Relaxed structures: NbNiB

In NbNiB, every Ni atom was replaced by Cu, Ru or Au. Each began in the structure of NbNiB, and the atoms and the lattice relaxed within its symmetry.

NbCuB (P-62m), relaxed in r2SCAN:
{"group": "P-62m", "cell": {"a": 5.899, "c": 3.396}, "sites": [["B", "1a", 0, 0, 0], ["B", "2d", "1/3", "2/3", 0.5], ["Cu", "3g", 0, 0.7562, 0.5], ["Nb", "3f", 0, 0.4138, 0]]}

NbRuB (P-62m), relaxed in PBEsol:
{"group": "P-62m", "cell": {"a": 6.242, "c": 3.212}, "sites": [["B", "1a", 0, 0, 0], ["B", "2d", "1/3", "2/3", 0.5], ["Nb", "3f", 0, 0.412, 0], ["Ru", "3g", 0, 0.7549, 0.5]]}

NbRuB (P-62m), relaxed in r2SCAN:
{"group": "P-62m", "cell": {"a": 6.273, "c": 3.231}, "sites": [["B", "1a", 0, 0, 0], ["B", "2d", "1/3", "2/3", 0.5], ["Nb", "3f", 0, 0.4122, 0], ["Ru", "3g", 0, 0.755, 0.5]]}

NbAuB (P-62m), relaxed in r2SCAN:
{"group": "P-62m", "cell": {"a": 6.173, "c": 3.683}, "sites": [["Au", "3g", 0, 0.7329, 0.5], ["B", "1a", 0, 0, 0], ["B", "2d", "1/3", "2/3", 0.5], ["Nb", "3f", 0, 0.403, 0]]}

NbAuB (P-62m), held on the lattice of NbNiB, relaxed in PBEsol:
{"group": "P-62m", "cell": {"a": 5.859, "c": 3.281}, "sites": [["Au", "3g", 0, 0.7384, 0.5], ["B", "1a", 0, 0, 0], ["B", "2d", "1/3", "2/3", 0.5], ["Nb", "3f", 0, 0.4072, 0]]}

NbAuB (P-62m), held on the lattice of NbNiB, relaxed in r2SCAN:
{"group": "P-62m", "cell": {"a": 5.89, "c": 3.293}, "sites": [["Au", "3g", 0, 0.7385, 0.5], ["B", "1a", 0, 0, 0], ["B", "2d", "1/3", "2/3", 0.5], ["Nb", "3f", 0, 0.4073, 0]]}
